Relaxed structures from a DFT study of Cl2 adsorbed on bare TiN(100)

They can include metastable forms and reference structures, such as a clean host or a free molecule. Learned potentials proposed many of the starting structures, and made any amorphous part.

A slab (Cl2N52Ti52), relaxed in r2SCAN+rVV10 with the first 52 atoms held:
106
Lattice="10.77 0 0 0 10.77 0 0 0 23" pbc="T T F"
N 0 0 5
Ti 2.071 0.414 5
N 4.142 0.828 5
Ti 6.213 1.243 5
N 8.285 1.657 5
Ti 10.356 2.071 5
N 1.657 2.485 5
Ti 3.728 2.9 5
N 5.799 3.314 5
Ti 7.87 3.728 5
N 9.941 4.142 5
Ti 1.243 4.557 5
N 3.314 4.971 5
Ti 5.385 5.385 5
N 7.456 5.799 5
Ti 9.527 6.213 5
N 0.828 6.628 5
Ti 2.9 7.042 5
N 4.971 7.456 5
Ti 7.042 7.87 5
N 9.113 8.285 5
Ti 0.414 8.699 5
N 2.485 9.113 5
Ti 4.557 9.527 5
N 6.628 9.941 5
Ti 8.699 10.356 5
Ti 0 0 7.112
N 2.071 0.414 7.112
Ti 4.142 0.828 7.112
N 6.213 1.243 7.112
Ti 8.285 1.657 7.112
N 10.356 2.071 7.112
Ti 1.657 2.485 7.112
N 3.728 2.9 7.112
Ti 5.799 3.314 7.112
N 7.87 3.728 7.112
Ti 9.941 4.142 7.112
N 1.243 4.557 7.112
Ti 3.314 4.971 7.112
N 5.385 5.385 7.112
Ti 7.456 5.799 7.112
N 9.527 6.213 7.112
Ti 0.828 6.628 7.112
N 2.9 7.042 7.112
Ti 4.971 7.456 7.112
N 7.042 7.87 7.112
Ti 9.113 8.285 7.112
N 0.414 8.699 7.112
Ti 2.485 9.113 7.112
N 4.557 9.527 7.112
Ti 6.628 9.941 7.112
N 8.699 10.356 7.112
N 10.769 0.002 9.243
Ti 2.071 0.412 9.227
N 4.142 0.828 9.239
Ti 6.214 1.245 9.226
N 8.286 1.655 9.243
Ti 10.352 2.09 9.22
N 1.654 2.485 9.241
Ti 3.722 2.899 9.223
N 5.804 3.316 9.24
Ti 7.897 3.738 9.22
Ti 1.214 4.552 9.223
N 3.308 4.97 9.24
Ti 5.39 5.387 9.223
N 7.458 5.801 9.245
Ti 9.527 6.213 9.229
N 0.826 6.626 9.245
Ti 2.894 7.04 9.223
N 4.977 7.457 9.24
Ti 7.07 7.875 9.224
Ti 0.388 8.688 9.22
N 2.48 9.11 9.24
Ti 4.562 9.528 9.223
N 6.63 9.942 9.241
Ti 8.703 10.337 9.22
N 9.94 4.145 9.269
N 9.114 8.281 9.269
Ti 4.142 0.828 11.233
Ti 8.286 1.669 11.233
Ti 1.65 2.487 11.237
Ti 5.795 3.315 11.229
Ti 3.318 4.973 11.229
Ti 7.464 5.801 11.243
Ti 0.821 6.625 11.243
Ti 4.966 7.454 11.229
Ti 2.49 9.112 11.229
Ti 6.635 9.94 11.237
Ti 10.768 10.758 11.233
N 10.358 2.057 11.328
N 7.857 3.725 11.333
N 1.256 4.558 11.333
N 9.527 6.213 11.307
N 7.028 7.869 11.333
N 0.428 8.702 11.334
N 8.696 10.37 11.328
N 2.072 0.411 11.374
N 6.213 1.246 11.374
N 3.727 2.9 11.376
N 5.384 5.386 11.374
N 2.9 7.041 11.373
N 4.558 9.527 11.376
Ti 9.942 4.135 11.479
Ti 9.112 8.292 11.479
Cl 9.948 4.117 13.793
Cl 9.105 8.309 13.793

A slab (Cl2N52Ti52), relaxed in r2SCAN+rVV10 with the first 52 atoms held:
106
Lattice="10.77 0 0 0 10.77 0 0 0 23" pbc="T T F"
N 0 0 5
Ti 2.071 0.414 5
N 4.142 0.828 5
Ti 6.213 1.243 5
N 8.285 1.657 5
Ti 10.356 2.071 5
N 1.657 2.485 5
Ti 3.728 2.9 5
N 5.799 3.314 5
Ti 7.87 3.728 5
N 9.941 4.142 5
Ti 1.243 4.557 5
N 3.314 4.971 5
Ti 5.385 5.385 5
N 7.456 5.799 5
Ti 9.527 6.213 5
N 0.828 6.628 5
Ti 2.9 7.042 5
N 4.971 7.456 5
Ti 7.042 7.87 5
N 9.113 8.285 5
Ti 0.414 8.699 5
N 2.485 9.113 5
Ti 4.557 9.527 5
N 6.628 9.941 5
Ti 8.699 10.356 5
Ti 0 0 7.112
N 2.071 0.414 7.112
Ti 4.142 0.828 7.112
N 6.213 1.243 7.112
Ti 8.285 1.657 7.112
N 10.356 2.071 7.112
Ti 1.657 2.485 7.112
N 3.728 2.9 7.112
Ti 5.799 3.314 7.112
N 7.87 3.728 7.112
Ti 9.941 4.142 7.112
N 1.243 4.557 7.112
Ti 3.314 4.971 7.112
N 5.385 5.385 7.112
Ti 7.456 5.799 7.112
N 9.527 6.213 7.112
Ti 0.828 6.628 7.112
N 2.9 7.042 7.112
Ti 4.971 7.456 7.112
N 7.042 7.87 7.112
Ti 9.113 8.285 7.112
N 0.414 8.699 7.112
Ti 2.485 9.113 7.112
N 4.557 9.527 7.112
Ti 6.628 9.941 7.112
N 8.699 10.356 7.112
N 0.003 0.001 9.241
Ti 2.075 0.395 9.22
N 4.141 0.83 9.243
Ti 6.213 1.24 9.227
N 8.285 1.657 9.239
Ti 10.356 2.074 9.227
N 1.658 2.484 9.243
Ti 3.724 2.919 9.22
N 5.796 3.313 9.241
Ti 7.865 3.727 9.223
N 9.947 4.145 9.24
Ti 1.269 4.567 9.22
Ti 5.356 5.38 9.223
N 7.45 5.799 9.24
Ti 9.533 6.215 9.223
N 0.83 6.629 9.245
Ti 2.9 7.042 9.229
N 4.969 7.455 9.245
Ti 7.037 7.869 9.223
N 9.119 8.285 9.24
Ti 0.443 8.704 9.224
Ti 4.53 9.517 9.22
N 6.622 9.939 9.24
Ti 8.704 10.356 9.223
N 3.313 4.974 9.27
N 2.486 9.11 9.27
Ti 4.141 0.816 11.233
Ti 8.285 1.657 11.233
Ti 1.659 2.498 11.233
Ti 5.792 3.315 11.237
Ti 9.937 4.143 11.229
Ti 7.461 5.802 11.229
Ti 0.836 6.63 11.243
Ti 4.963 7.454 11.243
Ti 9.109 8.282 11.229
Ti 6.632 9.941 11.229
Ti 0.007 10.768 11.237
N 2.069 0.428 11.329
N 3.731 2.886 11.329
N 1.229 4.553 11.334
N 5.399 5.387 11.333
N 2.9 7.042 11.306
N 0.401 8.697 11.333
N 4.57 9.531 11.334
N 6.214 1.24 11.374
N 10.355 2.074 11.374
N 7.869 3.729 11.376
N 9.527 6.214 11.373
N 7.043 7.87 11.373
N 8.7 10.355 11.376
Ti 3.315 4.964 11.48
Ti 2.485 9.12 11.48
Cl 3.323 4.957 13.793
Cl 2.481 9.129 13.794

A slab (Cl2N52Ti52), relaxed in r2SCAN+rVV10 with the first 52 atoms held:
106
Lattice="10.77 0 0 0 10.77 0 0 0 23" pbc="T T F"
N 0 0 5
Ti 2.071 0.414 5
N 4.142 0.828 5
Ti 6.213 1.243 5
N 8.285 1.657 5
Ti 10.356 2.071 5
N 1.657 2.485 5
Ti 3.728 2.9 5
N 5.799 3.314 5
Ti 7.87 3.728 5
N 9.941 4.142 5
Ti 1.243 4.557 5
N 3.314 4.971 5
Ti 5.385 5.385 5
N 7.456 5.799 5
Ti 9.527 6.213 5
N 0.828 6.628 5
Ti 2.9 7.042 5
N 4.971 7.456 5
Ti 7.042 7.87 5
N 9.113 8.285 5
Ti 0.414 8.699 5
N 2.485 9.113 5
Ti 4.557 9.527 5
N 6.628 9.941 5
Ti 8.699 10.356 5
Ti 0 0 7.112
N 2.071 0.414 7.112
Ti 4.142 0.828 7.112
N 6.213 1.243 7.112
Ti 8.285 1.657 7.112
N 10.356 2.071 7.112
Ti 1.657 2.485 7.112
N 3.728 2.9 7.112
Ti 5.799 3.314 7.112
N 7.87 3.728 7.112
Ti 9.941 4.142 7.112
N 1.243 4.557 7.112
Ti 3.314 4.971 7.112
N 5.385 5.385 7.112
Ti 7.456 5.799 7.112
N 9.527 6.213 7.112
Ti 0.828 6.628 7.112
N 2.9 7.042 7.112
Ti 4.971 7.456 7.112
N 7.042 7.87 7.112
Ti 9.113 8.285 7.112
N 0.414 8.699 7.112
Ti 2.485 9.113 7.112
N 4.557 9.527 7.112
Ti 6.628 9.941 7.112
N 8.699 10.356 7.112
Ti 2.076 0.386 9.223
N 4.143 0.826 9.241
Ti 6.216 1.243 9.226
N 8.287 1.652 9.24
Ti 10.358 2.066 9.223
N 1.657 2.48 9.24
Ti 3.729 2.894 9.223
N 5.799 3.314 9.239
Ti 7.87 3.734 9.223
N 9.941 4.148 9.24
Ti 1.241 4.562 9.223
N 3.311 4.976 9.24
Ti 5.383 5.385 9.227
N 7.455 5.802 9.241
Ti 9.522 6.242 9.223
N 0.827 6.63 9.245
Ti 2.889 7.068 9.22
N 4.973 7.457 9.243
Ti 7.061 7.874 9.22
Ti 0.414 8.699 9.229
Ti 4.538 9.523 9.22
N 6.626 9.94 9.243
Ti 8.709 10.329 9.22
N 0.002 10.768 9.245
N 9.116 8.286 9.27
N 2.482 9.112 9.27
Ti 4.141 0.821 11.237
Ti 8.286 1.661 11.229
Ti 1.654 2.49 11.229
Ti 5.799 3.314 11.233
Ti 9.944 4.138 11.229
Ti 3.313 4.966 11.229
Ti 7.458 5.806 11.237
Ti 0.826 6.635 11.242
Ti 4.958 7.458 11.233
Ti 6.64 9.94 11.232
Ti 0.002 10.762 11.242
N 2.07 0.428 11.333
N 9.529 6.2 11.333
N 2.903 7.028 11.334
N 7.028 7.868 11.329
N 0.414 8.699 11.307
N 4.57 9.53 11.329
N 8.695 10.369 11.334
N 6.216 1.243 11.374
N 10.356 2.072 11.374
N 3.727 2.899 11.376
N 7.871 3.729 11.376
N 1.242 4.556 11.373
N 5.382 5.384 11.374
Ti 9.106 8.284 11.479
Ti 2.492 9.114 11.479
Cl 9.095 8.28 13.793
Cl 2.503 9.118 13.793

A slab (Cl2N52Ti52), relaxed in rev-vdW-DF2 with the first 52 atoms held:
106
Lattice="10.7851 0 0 0 10.7851 0 0 0 23.0322" pbc="T T F"
N 0 0 5.007
Ti 2.074 0.415 5.007
N 4.148 0.829 5.007
Ti 6.222 1.245 5.007
N 8.297 1.659 5.007
Ti 10.37 2.074 5.007
N 1.659 2.489 5.007
Ti 3.733 2.904 5.007
N 5.807 3.319 5.007
Ti 7.881 3.733 5.007
N 9.955 4.148 5.007
Ti 1.245 4.563 5.007
N 3.319 4.978 5.007
Ti 5.393 5.393 5.007
N 7.466 5.807 5.007
Ti 9.54 6.222 5.007
N 0.829 6.637 5.007
Ti 2.904 7.052 5.007
N 4.978 7.466 5.007
Ti 7.052 7.881 5.007
N 9.126 8.297 5.007
Ti 0.415 8.711 5.007
N 2.489 9.126 5.007
Ti 4.563 9.54 5.007
N 6.637 9.955 5.007
Ti 8.711 10.37 5.007
Ti 0 0 7.122
N 2.074 0.415 7.122
Ti 4.148 0.829 7.122
N 6.222 1.245 7.122
Ti 8.297 1.659 7.122
N 10.37 2.074 7.122
Ti 1.659 2.489 7.122
N 3.733 2.904 7.122
Ti 5.807 3.319 7.122
N 7.881 3.733 7.122
Ti 9.955 4.148 7.122
N 1.245 4.563 7.122
Ti 3.319 4.978 7.122
N 5.393 5.393 7.122
Ti 7.466 5.807 7.122
N 9.54 6.222 7.122
Ti 0.829 6.637 7.122
N 2.904 7.052 7.122
Ti 4.978 7.466 7.122
N 7.052 7.881 7.122
Ti 9.126 8.297 7.122
N 0.415 8.711 7.122
Ti 2.489 9.126 7.122
N 4.563 9.54 7.122
Ti 6.637 9.955 7.122
N 8.711 10.37 7.122
Ti 2.078 0.395 9.229
Ti 6.222 1.242 9.234
Ti 10.37 2.076 9.234
Ti 3.729 2.923 9.229
Ti 7.876 3.732 9.231
Ti 1.271 4.573 9.229
Ti 5.364 5.387 9.233
Ti 9.545 6.224 9.231
Ti 2.904 7.052 9.237
Ti 7.047 7.88 9.231
Ti 0.443 8.716 9.233
Ti 4.536 9.53 9.229
Ti 8.716 10.371 9.231
N 0.003 0.001 9.254
N 4.147 0.831 9.255
N 8.296 1.659 9.251
N 1.66 2.487 9.255
N 5.805 3.318 9.254
N 9.961 4.151 9.252
N 3.317 4.981 9.28
N 7.461 5.807 9.253
N 0.831 6.639 9.258
N 4.976 7.465 9.258
N 9.131 8.297 9.252
N 2.49 9.123 9.281
N 6.632 9.953 9.252
Ti 4.147 0.82 11.245
Ti 8.296 1.659 11.246
Ti 1.66 2.499 11.246
Ti 9.952 4.149 11.242
Ti 7.471 5.809 11.242
Ti 9.121 8.294 11.242
Ti 6.641 9.955 11.242
Ti 0.005 10.784 11.25
N 2.071 0.429 11.345
N 3.736 2.889 11.344
Ti 5.802 3.32 11.25
N 1.23 4.559 11.349
N 5.406 5.395 11.35
Ti 0.835 6.639 11.256
N 2.904 7.052 11.323
Ti 4.972 7.464 11.256
N 0.401 8.709 11.349
N 4.577 9.544 11.349
N 6.223 1.242 11.388
N 10.37 2.076 11.388
N 7.88 3.734 11.39
N 9.54 6.223 11.388
N 7.052 7.881 11.388
N 8.712 10.37 11.39
Ti 3.319 4.971 11.489
Ti 2.488 9.132 11.489
Cl 3.32 4.956 13.807
Cl 2.484 9.145 13.808

A slab (Cl2N52Ti52), relaxed in vdW-DF2 with the first 52 atoms held:
106
Lattice="11.0371 0 0 0 11.0371 0 0 0 23.5704" pbc="T T F"
N 0 0 5.124
Ti 2.122 0.424 5.124
N 4.245 0.849 5.124
Ti 6.367 1.274 5.124
N 8.491 1.698 5.124
Ti 10.613 2.122 5.124
N 1.698 2.547 5.124
Ti 3.821 2.972 5.124
N 5.943 3.396 5.124
Ti 8.065 3.821 5.124
N 10.188 4.245 5.124
Ti 1.274 4.67 5.124
N 3.396 5.094 5.124
Ti 5.519 5.519 5.124
N 7.641 5.943 5.124
Ti 9.763 6.367 5.124
N 0.849 6.792 5.124
Ti 2.972 7.217 5.124
N 5.094 7.641 5.124
Ti 7.217 8.065 5.124
N 9.339 8.491 5.124
Ti 0.424 8.915 5.124
N 2.547 9.339 5.124
Ti 4.67 9.763 5.124
N 6.792 10.188 5.124
Ti 8.915 10.613 5.124
Ti 0 0 7.288
N 2.122 0.424 7.288
Ti 4.245 0.849 7.288
N 6.367 1.274 7.288
Ti 8.491 1.698 7.288
N 10.613 2.122 7.288
Ti 1.698 2.547 7.288
N 3.821 2.972 7.288
Ti 5.943 3.396 7.288
N 8.065 3.821 7.288
Ti 10.188 4.245 7.288
N 1.274 4.67 7.288
Ti 3.396 5.094 7.288
N 5.519 5.519 7.288
Ti 7.641 5.943 7.288
N 9.763 6.367 7.288
Ti 0.849 6.792 7.288
N 2.972 7.217 7.288
Ti 5.094 7.641 7.288
N 7.217 8.065 7.288
Ti 9.339 8.491 7.288
N 0.424 8.915 7.288
Ti 2.547 9.339 7.288
N 4.67 9.763 7.288
Ti 6.792 10.188 7.288
N 8.915 10.613 7.288
Ti 8.058 3.82 9.448
Ti 9.771 6.369 9.449
Ti 7.21 8.064 9.449
Ti 8.922 10.613 9.448
N 0.003 0.001 9.48
Ti 2.129 0.397 9.453
N 4.244 0.851 9.482
Ti 6.368 1.27 9.453
N 8.49 1.698 9.478
Ti 10.613 2.126 9.453
N 1.699 2.545 9.482
Ti 3.814 2.999 9.452
N 5.94 3.395 9.48
N 10.194 4.248 9.481
Ti 1.313 4.684 9.452
N 3.395 5.098 9.496
Ti 5.476 5.511 9.456
N 7.635 5.943 9.481
N 0.851 6.794 9.483
Ti 2.971 7.217 9.468
N 5.092 7.639 9.483
N 9.346 8.49 9.481
Ti 0.467 8.922 9.456
N 2.548 9.335 9.496
Ti 4.63 9.749 9.452
N 6.786 10.185 9.481
Ti 4.245 0.835 11.512
Ti 8.49 1.698 11.516
Ti 1.698 2.561 11.512
Ti 5.937 3.398 11.518
Ti 10.181 4.245 11.51
Ti 7.647 5.947 11.51
Ti 0.857 6.794 11.522
Ti 5.086 7.639 11.522
Ti 9.333 8.486 11.51
Ti 6.799 10.188 11.51
Ti 0.006 11.035 11.518
N 2.12 0.433 11.605
N 6.368 1.271 11.643
N 10.612 2.125 11.643
N 3.823 2.963 11.605
N 8.066 3.821 11.644
N 1.263 4.665 11.609
N 5.529 5.52 11.609
N 9.761 6.368 11.642
N 2.971 7.216 11.584
N 7.219 8.065 11.643
N 0.414 8.913 11.609
N 4.68 9.768 11.609
N 8.915 10.612 11.644
Ti 3.398 5.083 11.819
Ti 2.545 9.35 11.819
Cl 3.399 5.082 14.163
Cl 2.544 9.351 14.163

A slab (Cl2N52Ti52), relaxed in RPBE with the first 52 atoms held:
106
Lattice="10.896 0 0 0 10.896 0 0 0 23.2691" pbc="T T F"
N 0 0 5.058
Ti 2.095 0.419 5.058
N 4.191 0.838 5.058
Ti 6.286 1.258 5.058
N 8.382 1.676 5.058
Ti 10.477 2.095 5.058
N 1.676 2.514 5.058
Ti 3.772 2.934 5.058
N 5.867 3.353 5.058
Ti 7.962 3.772 5.058
N 10.057 4.191 5.058
Ti 1.258 4.61 5.058
N 3.353 5.029 5.058
Ti 5.448 5.448 5.058
N 7.543 5.867 5.058
Ti 9.639 6.286 5.058
N 0.838 6.706 5.058
Ti 2.934 7.124 5.058
N 5.029 7.543 5.058
Ti 7.124 7.962 5.058
N 9.22 8.382 5.058
Ti 0.419 8.801 5.058
N 2.514 9.22 5.058
Ti 4.61 9.639 5.058
N 6.706 10.057 5.058
Ti 8.801 10.477 5.058
Ti 0 0 7.195
N 2.095 0.419 7.195
Ti 4.191 0.838 7.195
N 6.286 1.258 7.195
Ti 8.382 1.676 7.195
N 10.477 2.095 7.195
Ti 1.676 2.514 7.195
N 3.772 2.934 7.195
Ti 5.867 3.353 7.195
N 7.962 3.772 7.195
Ti 10.057 4.191 7.195
N 1.258 4.61 7.195
Ti 3.353 5.029 7.195
N 5.448 5.448 7.195
Ti 7.543 5.867 7.195
N 9.639 6.286 7.195
Ti 0.838 6.706 7.195
N 2.934 7.124 7.195
Ti 5.029 7.543 7.195
N 7.124 7.962 7.195
Ti 9.22 8.382 7.195
N 0.419 8.801 7.195
Ti 2.514 9.22 7.195
N 4.61 9.639 7.195
Ti 6.706 10.057 7.195
N 8.801 10.477 7.195
N 0.003 0 9.348
Ti 2.1 0.397 9.329
N 4.189 0.84 9.348
Ti 6.286 1.254 9.332
N 8.382 1.676 9.344
Ti 10.477 2.098 9.333
N 1.678 2.513 9.348
Ti 3.767 2.956 9.329
N 5.864 3.352 9.347
Ti 7.956 3.771 9.329
N 10.064 4.194 9.345
Ti 1.289 4.622 9.33
Ti 5.414 5.442 9.334
N 7.537 5.867 9.345
Ti 9.645 6.288 9.33
Ti 2.933 7.124 9.343
Ti 7.118 7.961 9.33
N 9.226 8.382 9.345
Ti 0.453 8.806 9.334
Ti 4.578 9.626 9.33
N 6.699 10.055 9.345
Ti 8.806 10.477 9.329
N 3.351 5.032 9.378
N 0.841 6.707 9.352
N 5.026 7.541 9.352
N 2.515 9.216 9.378
Ti 10.053 4.191 11.348
Ti 7.549 5.87 11.348
Ti 9.214 8.379 11.348
Ti 6.71 10.057 11.348
Ti 0.004 -0.001 11.357
Ti 4.191 0.828 11.352
Ti 8.382 1.676 11.353
Ti 1.675 2.525 11.352
Ti 5.863 3.353 11.357
Ti 0.844 6.707 11.364
N 2.933 7.124 11.45
Ti 5.023 7.541 11.365
N 2.092 0.435 11.464
N 6.288 1.254 11.51
N 10.475 2.098 11.51
N 3.775 2.917 11.464
N 7.962 3.772 11.512
N 1.242 4.606 11.473
N 5.464 5.449 11.472
N 9.637 6.287 11.51
N 7.126 7.962 11.51
N 0.403 8.799 11.472
N 4.625 9.643 11.473
N 8.801 10.477 11.512
Ti 3.354 5.016 11.624
Ti 2.513 9.233 11.624
Cl 3.365 4.975 13.971
Cl 2.502 9.274 13.971
